Crystal record: PbMg2H6 (P4/mmm)

This crystal was derived from SrMg2H6 (P4/mmm; itself a constructed crystal) by replacing Sr by Pb.

Method
HSE06: hybrid DFT (our DFT code), gave the structure
r2SCAN: meta-GGA DFT (our DFT code), relaxed for itself
AM05+SOC: plane-wave DFT (VASP), relaxed for itself

Computing times, on virtual CPUs of a shared AMD EPYC server
Method | k-points | One run
HSE06 (our DFT code) | 7×7×3 | 20 s on 2 CPUs
HSE06 (VASP) | 4×4×2 | not given
r2SCAN (our DFT code) | 7×7×3 | 13 s on 1 CPU
AM05+SOC (VASP) | 7×7×3 | not given
LAK (VASP) | 7×7×3 | not given
PBE0 (VASP) | 4×4×2 | not given
HSE06+BSE (VASP) | 11×11×5 | not given
One run is the wall time to compute the 9-atom cell from scratch, at fixed geometry with those k-points, plus any analysis of its bands, orbitals and charges, which differs between methods. Semilocal runs correct the energies, forces and stresses of HSE06 (VASP) and PBE0 (VASP) for a coarse k-mesh, and a single run's time leaves them out. The time of a method with +BSE in its name includes its semilocal bands and screening, but not the run whose gap it borrows.

A machine-learned potential finds that this structure, once disturbed, distorts and gains at least 13 meV per atom.

Structure
The crystal is tetragonal, P4/mmm (No. 123), with a = 3.807 Å, c = 7.915 Å. Its sites are H 1c (1/2, 1/2, 0), 1d (1/2, 1/2, 1/2), 4i (0, 1/2, 0.215); Mg 2h (1/2, 1/2, 0.272); Pb 1a (0, 0, 0). Mg has 6 H at 1.80 to 2.15 Å.

Stability
At 0 K, HSE06 finds it unstable, with imaginary vibration at the zone centre (down to 160i cm⁻¹). In HSE06 it is unstable against its elements.

Properties
Method | Band gap (eV) | Formation energy (eV/atom) | Volume per atom (Å³) | Harmonic-mean electron mass (m_e)
HSE06 | 2.08 | 0.077 | 12.75 | n/a
r2SCAN | 1.71 | 0.044 | 12.71 | 0.398
AM05+SOC | 0.92 | n/a | 12.68 | n/a

In HSE06 the gap is indirect; the valence edge is mainly H s and Pb s; the conduction edge is mainly Pb p. PBE0 typically makes a semiconductor's gap 0.5 eV too wide. The hybrid PBE0 in the program VASP disagrees on the band gap, giving 2.80 eV. Excitons were added by the Bethe-Salpeter equation (HSE06+BSE, in VASP), on r2SCAN bands moved rigidly to the gap of HSE06. In tests, such excitons' binding energies lay 10 to 90% above those of published calculations. The ions are held still. In a polar crystal their screening weakens the real binding, at times severalfold if it is well under 1 eV. The equation's k-mesh and limited bands can put its refractive index 5% off, or 10% near the absorption edge. HSE06's gap is often 1 to 3 eV too narrow in a wide-gap crystal, and about 1 eV in a thin film, which puts the excitons too low by as much, and an index up to 15% too high. In HSE06+BSE, the lowest direct exciton's binding energy is 0.36 eV, the lowest bright exciton's energy is 3.33 eV and the mean refractive index at 589 nm is 2.67. The binding energy counts from the smallest direct gap, and that exciton is bright. The cohesive energies that follow leave out zero-point motion and spin-orbit coupling. Auxiliary-field quantum Monte Carlo (AFQMC, in our DFT code with VASP) gives a cohesive energy of 2.22 ± 0.06 eV/atom at the HSE06 geometry, while PBEsol gives 2.22, r2SCAN gives 2.21, Hartree-Fock gives 1.46 and the RPA on Hartree-Fock's orbitals gives 2.04.